Relaxed surfaces of GdLiRb2H6 (Fm-3m)

Miller indices refer to the conventional cell with roughly a = 8.5 Å. A slab's termination, or an adsorbate's site, needn't be the most stable one. Unless it was free, the lattice is the bulk crystal's, which may come from another functional.

A (111) slab (6 Gd, 36 H, 6 Li and 12 Rb atoms), relaxed in r2SCAN with the first 22 atoms held:
60
Lattice="6.2118 0 0 0 10.7592 0 0 0 31.1157" pbc="T T F"
Li 0 0 13.022
Li 3.106 5.38 13.022
H 0 1.78 14.281
Rb 3.106 1.793 14.29
H 1.564 4.489 14.281
H 4.648 4.489 14.281
Rb 0 7.173 14.29
H 3.106 7.16 14.281
H 1.542 9.869 14.281
H 4.67 9.869 14.281
Gd 0 3.586 15.558
Gd 3.106 8.966 15.558
Rb 0 0 16.826
H 3.106 0.013 16.835
H 1.564 2.683 16.835
H 4.648 2.683 16.835
H 0 5.392 16.835
Rb 3.106 5.38 16.826
H 1.542 8.063 16.835
H 4.67 8.063 16.835
Li 3.106 1.793 18.094
Li 0 7.173 18.094
Li 0 3.661 8.758
H 1.513 2.853 9.114
H 4.699 2.853 9.114
H 0 5.34 9.25
Rb 3.106 5.657 9.23
Rb 0 10.521 9.151
H 3.106 0.053 9.254
H 1.53 8.01 9.361
H 4.682 8.01 9.361
Gd 3.106 1.892 10.326
Gd 0 7.133 10.566
H 1.556 0.994 11.636
H 4.656 0.994 11.636
Rb 3.106 9.048 11.636
H 3.106 3.591 11.761
H 1.584 6.184 11.81
H 4.628 6.184 11.81
H 0 8.989 11.777
Rb 0 3.563 11.927
Rb 3.106 8.989 19.189
H 3.106 3.564 19.338
H 1.522 6.368 19.306
H 4.689 6.368 19.306
H 0 8.962 19.356
H 1.55 0.799 19.48
H 4.662 0.799 19.48
Rb 0 3.506 19.48
Gd 3.106 5.42 20.55
Gd 0 10.661 20.79
H 1.576 4.543 21.755
H 4.636 4.543 21.755
H 0 1.742 21.859
Rb 0 6.896 21.887
H 3.106 7.212 21.867
Rb 3.106 2.033 21.962
H 1.592 9.697 22.001
H 4.62 9.697 22.001
Li 3.106 8.89 22.358

A (111) slab (6 Gd, 36 H, 6 Li and 12 Rb atoms), relaxed in r2SCAN with the first 20 atoms held:
60
Lattice="6.2118 0 0 0 10.7592 0 0 0 29.8569" pbc="T T F"
Li 3.106 1.793 13.022
Li 0 7.173 13.022
H 1.564 0.903 14.281
H 4.648 0.903 14.281
Rb 0 3.586 14.29
H 3.106 3.573 14.281
H 1.542 6.283 14.281
H 4.67 6.283 14.281
H 0 8.953 14.281
Rb 3.106 8.966 14.29
Gd 0 0 15.558
Gd 3.106 5.38 15.558
H 0 1.806 16.835
Rb 3.106 1.793 16.826
H 1.542 4.477 16.835
H 4.67 4.477 16.835
Rb 0 7.173 16.826
H 3.106 7.186 16.835
H 1.564 9.856 16.835
H 4.648 9.856 16.835
Li 3.106 5.378 8.698
Li 0 10.758 8.698
H 0 1.745 9.004
H 1.591 4.503 8.996
H 4.621 4.503 8.996
H 3.106 7.125 9.004
H 1.515 9.882 8.996
H 4.697 9.882 8.996
Rb 3.106 1.792 9.211
Rb 0 7.172 9.211
Gd 0 3.585 10.291
Gd 3.106 8.964 10.291
H 3.106 0.023 11.495
H 1.57 2.674 11.498
H 4.641 2.674 11.498
H 0 5.402 11.495
H 1.536 8.054 11.498
H 4.676 8.054 11.498
Rb 0 0.001 11.964
Rb 3.106 5.381 11.964
Li 0 3.58 18.345
Li 3.106 8.959 18.345
H 3.106 0.002 19.265
H 1.562 2.679 19.263
H 4.65 2.679 19.263
H 0 5.382 19.265
H 1.544 8.059 19.263
H 4.668 8.059 19.263
Rb 3.106 5.375 19.532
Rb 0 10.754 19.532
Gd 3.106 1.786 20.667
Gd 0 7.166 20.667
H 1.533 0.887 21.789
H 4.679 0.887 21.789
H 3.106 3.602 21.782
H 1.573 6.266 21.789
H 4.639 6.266 21.789
H 0 8.982 21.782
Rb 0 3.577 22.162
Rb 3.106 8.956 22.162

A (110) slab (4 Gd, 24 H, 4 Li and 8 Rb atoms), relaxed in r2SCAN:
40
Lattice="6.2118 0 0 0 8.7848 0 0 0 28.3459" pbc="T T F"
H 1.352 4.392 8.204
H 4.859 4.392 8.204
Gd 3.106 4.392 9.34
Rb 0 2.343 9.446
Rb 0 6.441 9.446
H 3.106 2.087 9.549
H 3.106 6.698 9.549
Li 3.106 0 10.023
H 1.524 0 10.975
H 4.688 0 10.975
H 1.636 4.392 11.096
H 4.576 4.392 11.096
Gd 0 0 12.576
H 0 2.209 12.584
Rb 3.106 2.305 12.628
Li 0 4.392 12.552
Rb 3.106 6.479 12.628
H 0 6.576 12.584
H 1.566 0 14.115
H 4.646 0 14.115
H 1.541 4.392 14.231
H 4.671 4.392 14.231
Rb 0 2.087 15.718
Rb 0 6.698 15.718
Li 3.106 0 15.792
H 3.106 2.184 15.762
Gd 3.106 4.392 15.771
H 3.106 6.601 15.762
H 1.469 0 17.251
H 4.743 0 17.251
H 1.582 4.392 17.372
H 4.63 4.392 17.372
Li 0 4.392 18.323
H 0 2.306 18.796
H 0 6.479 18.796
Rb 3.106 2.049 18.901
Rb 3.106 6.736 18.901
Gd 0 0 19.008
H 1.754 0 20.143
H 4.458 0 20.143

A (100) slab (4 Gd, 24 H, 4 Li and 8 Rb atoms), relaxed in r2SCAN:
40
Lattice="6.2118 0 0 0 6.2118 0 0 0 33.5012" pbc="T T F"
H 0 0 7.832
Rb 0 3.106 8.08
Gd 0 0 10.024
H 1.509 1.648 10.176
H 4.703 1.648 10.176
H 1.509 4.564 10.176
H 4.703 4.564 10.176
Li 3.106 3.106 10.502
H 0 0 12.266
Rb 3.106 0 12.295
Rb 0 3.106 12.352
H 3.106 3.106 12.373
Li 0 0 14.521
H 1.545 1.541 14.551
H 4.667 1.541 14.551
Gd 3.106 3.106 14.574
H 1.545 4.671 14.551
H 4.667 4.671 14.551
H 0 0 16.724
Rb 3.106 0 16.745
Rb 0 3.106 16.756
H 3.106 3.106 16.777
Gd 0 0 18.927
H 1.561 1.565 18.951
H 4.651 1.565 18.951
Li 3.106 3.106 18.98
H 1.561 4.646 18.951
H 4.651 4.646 18.951
H 0 0 21.128
Rb 3.106 0 21.149
Rb 0 3.106 21.206
H 3.106 3.106 21.235
Li 0 0 22.999
H 1.597 1.458 23.325
H 4.615 1.458 23.325
H 1.597 4.754 23.325
H 4.615 4.754 23.325
Gd 3.106 3.106 23.477
Rb 3.106 0 25.421
H 3.106 3.106 25.669

A (331) slab (12 Gd, 72 H, 12 Li and 24 Rb atoms), relaxed in r2SCAN with the first 62 atoms held:
120
Lattice="6.2118 0 0 0 27.0766 0 0 0 31.037" pbc="T T F"
Li 0 11.401 12.495
Li 3.106 24.939 12.495
Rb 0 0 12.999
H 1.564 6.767 13.01
H 4.648 6.767 13.01
H 0 13.523 12.996
Rb 3.106 13.538 12.999
H 1.542 20.305 13.01
H 4.67 20.305 13.01
H 3.106 27.061 12.996
Gd 3.106 2.138 13.503
Gd 0 15.676 13.503
Rb 0 4.275 14.007
H 3.106 4.291 14.011
H 1.542 11.047 13.996
H 4.67 11.047 13.996
H 0 17.829 14.011
Rb 3.106 17.814 14.007
H 1.564 24.585 13.996
H 4.648 24.585 13.996
Li 3.106 6.413 14.511
Li 0 19.951 14.511
H 1.542 1.779 15.026
H 4.67 1.779 15.026
H 3.106 8.535 15.011
Rb 0 8.551 15.015
H 1.564 15.317 15.026
H 4.648 15.317 15.026
H 0 22.073 15.011
Rb 3.106 22.089 15.015
Gd 3.106 10.688 15.519
Gd 0 24.226 15.519
H 1.564 6.059 16.011
H 4.648 6.059 16.011
Rb 0 12.826 16.022
H 3.106 12.841 16.026
H 1.542 19.597 16.011
H 4.67 19.597 16.011
H 0 26.379 16.026
Rb 3.106 26.364 16.022
Li 0 1.425 16.526
Li 3.106 14.963 16.526
H 0 3.547 17.026
Rb 3.106 3.563 17.03
H 1.542 10.329 17.041
H 4.67 10.329 17.041
Rb 0 17.101 17.03
H 3.106 17.086 17.026
H 1.564 23.868 17.041
H 4.648 23.868 17.041
Gd 0 5.7 17.534
Gd 3.106 19.239 17.534
H 1.542 1.071 18.027
H 4.67 1.071 18.027
Rb 3.106 7.838 18.038
H 0 7.853 18.041
H 1.564 14.61 18.027
H 4.648 14.61 18.027
Rb 0 21.376 18.038
H 3.106 21.392 18.041
Li 0 9.976 18.542
Li 3.106 23.514 18.542
H 1.757 26.08 8.2
H 4.455 26.08 8.2
H 0 23.668 9.017
Rb 3.106 23.793 8.985
Li 0 21.891 9.27
Gd 0 25.895 9.32
Rb 3.106 0.657 9.922
H 0 1.009 10.038
H 1.5 21.295 10.013
H 4.712 21.295 10.013
H 1.74 7.399 10.207
H 4.472 7.399 10.207
H 3.106 18.711 10.749
Li 0 2.779 10.981
H 0 4.883 10.994
Rb 3.106 5.14 10.977
Rb 0 18.284 10.957
H 1.451 25.431 11.013
H 4.76 25.431 11.013
Gd 0 7.161 11.335
Gd 3.106 20.71 11.452
H 0 9.469 11.85
Rb 3.106 9.068 11.93
H 1.564 2.544 11.97
H 4.648 2.544 11.97
H 3.106 22.91 11.979
H 1.571 16.027 12.099
H 4.64 16.027 12.099
Rb 0 22.981 12.096
Rb 3.106 11.933 18.941
H 1.535 18.887 18.939
H 4.677 18.887 18.939
H 1.542 5.293 19.066
H 4.67 5.293 19.066
H 0 12.005 19.058
Rb 0 25.847 19.107
H 3.106 25.446 19.187
Gd 0 14.204 19.584
Gd 3.106 0.678 19.702
H 3.106 2.955 20.042
H 1.654 9.482 20.023
H 4.558 9.482 20.023
Rb 0 2.698 20.06
Li 3.106 5.058 20.055
Rb 3.106 16.631 20.081
H 0 16.204 20.287
H 1.366 0.439 20.83
H 4.846 0.439 20.83
H 3.106 6.828 20.997
H 1.606 13.619 21.024
H 4.606 13.619 21.024
Rb 0 7.18 21.115
Gd 3.106 9.018 21.716
Li 3.106 13.023 21.766
H 3.106 11.246 22.017
Rb 0 11.121 22.051
H 1.349 8.834 22.836
H 4.863 8.834 22.836
